Relaxed structures from a DFT study of these cases:
- tricarbonyl(trimethylenemethane)ruthenium adsorbed on a full inhibitor layer of butylamine (bound by BuNH2 → C4H10N* + ½ H2; 2.5 per nm²) on bare Ru(0001)
- the reaction Ru(tmm)(CO)3 → C7H5O3Ru* + H* (by C-H scission; Ru(tmm)(CO)3 = tricarbonyl(trimethylenemethane)ruthenium) at a full inhibitor layer of butylamine (bound by BuNH2 → C4H10N* + ½ H2; 2.5 per nm²) on bare Ru(0001)
- the reaction Ru(tmm)(CO)3 → Ru(tmm)(CO)2* + CO* (Ru(tmm)(CO)3 = tricarbonyl(trimethylenemethane)ruthenium) at a full inhibitor layer of butylamine (bound by BuNH2 → C4H10N* + ½ H2; 2.5 per nm²) on bare Ru(0001)
- the reaction Ru(tmm)(CO)3 → Ru(tmm)(CO)3* (between the inhibitors; Ru(tmm)(CO)3 = tricarbonyl(trimethylenemethane)ruthenium) at a full inhibitor layer of butylamine (bound by BuNH2 → C4H10N* + ½ H2; 2.5 per nm²) on bare Ru(0001)
- tricarbonyl(trimethylenemethane)ruthenium adsorbed on a full inhibitor layer of butylamine (bound by BuNH2 → C4H10N* + ½ H2; 2.5 per nm²), less one molecule per cell, on bare Ru(0001)
- the reaction Ru(tmm)(CO)3 → Ru(tmm)(CO)2* + CO* (Ru(tmm)(CO)3 = tricarbonyl(trimethylenemethane)ruthenium) at a full inhibitor layer of butylamine (bound by BuNH2 → C4H10N* + ½ H2; 2.5 per nm²), less one molecule per cell, on bare Ru(0001)

They can include metastable forms and reference structures, such as a clean host or a free molecule. Learned potentials proposed many of the starting structures, and made any amorphous part.

A slab (C19H36N3O3Ru101), relaxed in r2SCAN+rVV10 with the first 50 atoms held:
162
Lattice="13.485 0 0 -6.7425 11.6784 0 0 0 25" pbc="T T F"
Ru 0 1.557 6
Ru 2.697 1.557 6
Ru 5.394 1.557 6
Ru 8.091 1.557 6
Ru 10.788 1.557 6
Ru -1.349 3.893 6
Ru 1.348 3.893 6
Ru 4.045 3.893 6
Ru 6.742 3.893 6
Ru 9.439 3.893 6
Ru -2.697 6.229 6
Ru 0 6.229 6
Ru 2.697 6.229 6
Ru 5.394 6.229 6
Ru 8.091 6.229 6
Ru -4.046 8.564 6
Ru -1.349 8.564 6
Ru 1.348 8.564 6
Ru 4.045 8.564 6
Ru 6.742 8.564 6
Ru -5.394 10.9 6
Ru -2.697 10.9 6
Ru 0 10.9 6
Ru 2.697 10.9 6
Ru 5.394 10.9 6
Ru 1.348 0.779 8.126
Ru 4.045 0.779 8.126
Ru 6.742 0.779 8.126
Ru 9.439 0.779 8.126
Ru 12.136 0.779 8.126
Ru 0 3.114 8.126
Ru 2.697 3.114 8.126
Ru 5.394 3.114 8.126
Ru 8.091 3.114 8.126
Ru 10.788 3.114 8.126
Ru -1.349 5.45 8.126
Ru 1.348 5.45 8.126
Ru 4.045 5.45 8.126
Ru 6.742 5.45 8.126
Ru 9.439 5.45 8.126
Ru -2.697 7.786 8.126
Ru 0 7.786 8.126
Ru 2.697 7.786 8.126
Ru 5.394 7.786 8.126
Ru 8.091 7.786 8.126
Ru -4.046 10.121 8.126
Ru -1.349 10.121 8.126
Ru 1.348 10.121 8.126
Ru 4.045 10.121 8.126
Ru 6.742 10.121 8.126
Ru 2.696 1.547 10.246
Ru 10.789 1.55 10.245
Ru -1.348 3.898 10.247
Ru 4.045 3.914 10.239
Ru 6.739 3.905 10.234
Ru 2.702 6.23 10.217
Ru 5.386 6.23 10.249
Ru -4.04 8.561 10.249
Ru -1.349 8.57 10.243
Ru -2.688 10.903 10.24
Ru 2.697 10.923 10.229
Ru 5.404 10.914 10.249
Ru -0.011 1.552 10.254
Ru 5.392 1.559 10.254
Ru 8.094 1.558 10.257
Ru 1.34 3.889 10.254
Ru 9.434 3.901 10.25
Ru -2.698 6.226 10.272
Ru 0.014 6.226 10.27
Ru 8.09 6.22 10.251
Ru 1.352 8.544 10.266
Ru 4.039 8.547 10.26
Ru 6.739 8.565 10.257
Ru -5.402 10.9 10.253
Ru -0.013 10.905 10.265
Ru 1.351 0.783 12.333
Ru 4.043 0.77 12.268
Ru 6.731 0.797 12.347
Ru 9.444 0.831 12.288
Ru -0.034 3.11 12.277
Ru 2.723 3.076 12.289
Ru 5.413 3.138 12.268
Ru 8.104 3.102 12.274
Ru 10.786 3.104 12.281
Ru -1.361 5.464 12.322
Ru 9.435 5.461 12.345
Ru -2.69 7.814 12.279
Ru -0.034 7.806 12.29
Ru 5.434 7.794 12.293
Ru 8.077 7.811 12.286
Ru -4.052 10.104 12.287
Ru 1.362 10.132 12.288
Ru 4.063 10.108 12.293
Ru 6.749 10.09 12.289
Ru 12.134 0.795 12.373
Ru 1.293 5.423 12.425
Ru 4.027 5.505 12.419
Ru 6.756 5.46 12.371
Ru 2.701 7.887 12.423
Ru -1.374 10.124 12.385
C 3.329 4.514 13.973
C 2.749 9.322 14.053
C 0.487 5.745 14.169
H 1.869 10.032 14.201
H 3.669 9.981 14.213
O 3.316 3.34 14.403
N 6.588 0.746 14.525
C 12.315 0.745 14.54
N 1.28 0.986 14.5
C 6.898 5.496 14.538
N 9.372 5.588 14.517
H 10.859 3.115 14.569
H -4.134 9.96 14.597
C -1.285 10.251 14.55
H 4.525 0.544 14.724
H -0.027 2.599 14.711
H 5.871 3.626 14.711
O -0.599 5.706 14.703
Ru 2.462 6.242 14.701
H 8.132 7.264 14.669
H -0.262 9.901 14.734
H 5.799 11.363 14.739
H 10.176 0.656 14.836
H 2.063 1.571 14.786
H -3.283 6.081 14.84
H 6.03 6.091 14.843
H 1.43 0.058 14.886
H 7.448 0.322 14.864
H 6.581 1.705 14.86
H 7.611 3.482 14.909
H 9.449 4.641 14.878
H -2.22 8.345 14.918
C 0.021 1.543 15.033
C 8.135 6.222 15.028
C 5.428 0.001 15.055
H 4.822 7.896 15.135
C 6.742 4.115 15.175
C 2.718 8.378 15.197
C 11.055 1.094 15.339
H 0.558 8.302 15.382
C -2.2 9.345 15.379
C 10.819 2.582 15.539
C 3.884 7.69 15.646
C -3.621 9.846 15.57
C 1.498 7.938 15.778
H 9.838 2.768 15.987
H 0.07 1.562 16.137
H 8.184 6.27 16.13
H -3.641 10.811 16.085
H 5.437 0.041 16.16
H 11.578 3.045 16.174
H -4.221 9.143 16.153
H 11.104 0.618 16.331
C 2.393 5.252 16.288
H -1.754 9.205 16.377
C 6.53 4.117 16.69
H 3.971 7.452 16.7
H 1.487 7.68 16.83
H 5.659 4.726 16.945
H 6.348 3.107 17.069
H 7.392 4.517 17.228
O 2.365 4.614 17.247

A slab (C19H36N3O3Ru101), relaxed in r2SCAN+rVV10 with the first 50 atoms held:
162
Lattice="13.485 0 0 -6.7425 11.6784 0 0 0 25" pbc="T T F"
Ru 0 1.557 6
Ru 2.697 1.557 6
Ru 5.394 1.557 6
Ru 8.091 1.557 6
Ru 10.788 1.557 6
Ru -1.349 3.893 6
Ru 1.348 3.893 6
Ru 4.045 3.893 6
Ru 6.742 3.893 6
Ru 9.439 3.893 6
Ru -2.697 6.229 6
Ru 0 6.229 6
Ru 2.697 6.229 6
Ru 5.394 6.229 6
Ru 8.091 6.229 6
Ru -4.046 8.564 6
Ru -1.349 8.564 6
Ru 1.348 8.564 6
Ru 4.045 8.564 6
Ru 6.742 8.564 6
Ru -5.394 10.9 6
Ru -2.697 10.9 6
Ru 0 10.9 6
Ru 2.697 10.9 6
Ru 5.394 10.9 6
Ru 1.348 0.779 8.126
Ru 4.045 0.779 8.126
Ru 6.742 0.779 8.126
Ru 9.439 0.779 8.126
Ru 12.136 0.779 8.126
Ru 0 3.114 8.126
Ru 2.697 3.114 8.126
Ru 5.394 3.114 8.126
Ru 8.091 3.114 8.126
Ru 10.788 3.114 8.126
Ru -1.349 5.45 8.126
Ru 1.348 5.45 8.126
Ru 4.045 5.45 8.126
Ru 6.742 5.45 8.126
Ru 9.439 5.45 8.126
Ru -2.697 7.786 8.126
Ru 0 7.786 8.126
Ru 2.697 7.786 8.126
Ru 5.394 7.786 8.126
Ru 8.091 7.786 8.126
Ru -4.046 10.121 8.126
Ru -1.349 10.121 8.126
Ru 1.348 10.121 8.126
Ru 4.045 10.121 8.126
Ru 6.742 10.121 8.126
Ru -0.004 1.548 10.247
Ru 10.791 1.551 10.248
Ru -1.353 3.889 10.241
Ru 1.351 3.883 10.218
Ru 6.737 3.908 10.231
Ru 9.433 3.899 10.249
Ru 0 6.246 10.24
Ru 2.694 6.216 10.232
Ru 1.351 8.558 10.241
Ru 4.065 8.555 10.231
Ru -2.691 10.898 10.236
Ru 2.699 10.921 10.235
Ru 5.41 10.918 10.249
Ru 2.713 1.552 10.255
Ru 5.391 1.558 10.252
Ru 8.094 1.558 10.261
Ru 4.055 3.908 10.268
Ru -2.696 6.227 10.263
Ru 5.375 6.217 10.259
Ru 8.085 6.219 10.251
Ru -4.041 8.565 10.251
Ru -1.336 8.567 10.254
Ru 6.743 8.563 10.256
Ru -5.403 10.901 10.252
Ru -0.005 10.902 10.264
Ru 1.36 0.801 12.344
Ru 4.043 0.755 12.279
Ru 6.731 0.796 12.348
Ru 9.45 0.819 12.29
Ru 0.009 3.119 12.265
Ru 2.659 3.101 12.324
Ru 5.414 3.122 12.335
Ru 8.09 3.107 12.285
Ru 10.784 3.099 12.278
Ru -1.362 5.43 12.32
Ru 1.323 5.408 12.293
Ru 9.442 5.468 12.332
Ru -2.708 7.819 12.269
Ru 5.414 7.78 12.286
Ru 8.082 7.808 12.287
Ru 2.745 7.905 12.347
Ru -4.053 10.112 12.287
Ru 1.36 10.117 12.298
Ru 4.077 10.109 12.285
Ru 6.748 10.088 12.292
Ru 12.14 0.801 12.369
Ru 6.774 5.47 12.394
Ru 0.009 7.779 12.407
Ru -1.369 10.127 12.368
Ru 3.985 5.483 12.474
C 4.046 3.847 13.718
C 0.001 6.325 13.881
C 2.781 9.269 14.09
H 3.706 9.922 14.235
H 1.913 9.986 14.237
O -1.02 5.823 14.433
N 6.592 0.721 14.526
C 12.307 0.759 14.533
N 1.272 0.984 14.519
H 10.889 3.157 14.516
N 9.49 5.712 14.491
Ru 1.976 6.484 14.484
C -1.296 10.229 14.529
H 8.005 3.467 14.641
C 7.065 5.439 14.555
H 8.151 7.325 14.586
H -4.143 10.011 14.584
H 4.53 0.528 14.728
H -0.025 2.605 14.712
H -0.277 9.858 14.698
H 5.772 11.375 14.742
H 10.16 0.709 14.808
H 2.059 1.553 14.831
H -3.174 6.253 14.756
H 1.407 0.051 14.9
H 7.451 0.292 14.863
H 6.582 1.675 14.875
O 4.033 3.549 14.891
H 6.261 3.506 14.889
H 9.627 4.792 14.901
H 6.142 5.882 14.943
H 4.702 7.507 14.938
H -2.265 8.335 14.856
C 0.012 1.55 15.037
C 8.232 6.3 14.992
C -1.312 11.652 15.048
C 7.183 4.031 15.14
C 11.043 1.138 15.312
C 2.731 8.33 15.257
C -2.224 9.323 15.34
C 10.84 2.633 15.493
C 3.788 7.433 15.52
C -3.632 9.851 15.552
C 1.786 5.123 15.725
H 0.63 8.637 15.736
H 9.867 2.845 15.942
C 1.51 8.042 15.944
H 0.051 1.575 16.14
H 11.613 3.089 16.114
H 8.286 6.411 16.088
H -4.249 9.144 16.112
H -3.628 10.799 16.097
H 5.442 0.003 16.153
H 11.072 0.673 16.311
H -1.777 9.144 16.332
O 1.577 4.263 16.47
H 3.877 6.989 16.503
C 7.368 3.956 16.659
H 7.35 2.919 17.007
H 8.311 4.393 16.996
H 1.571 7.65 16.952
H 6.554 4.486 17.158
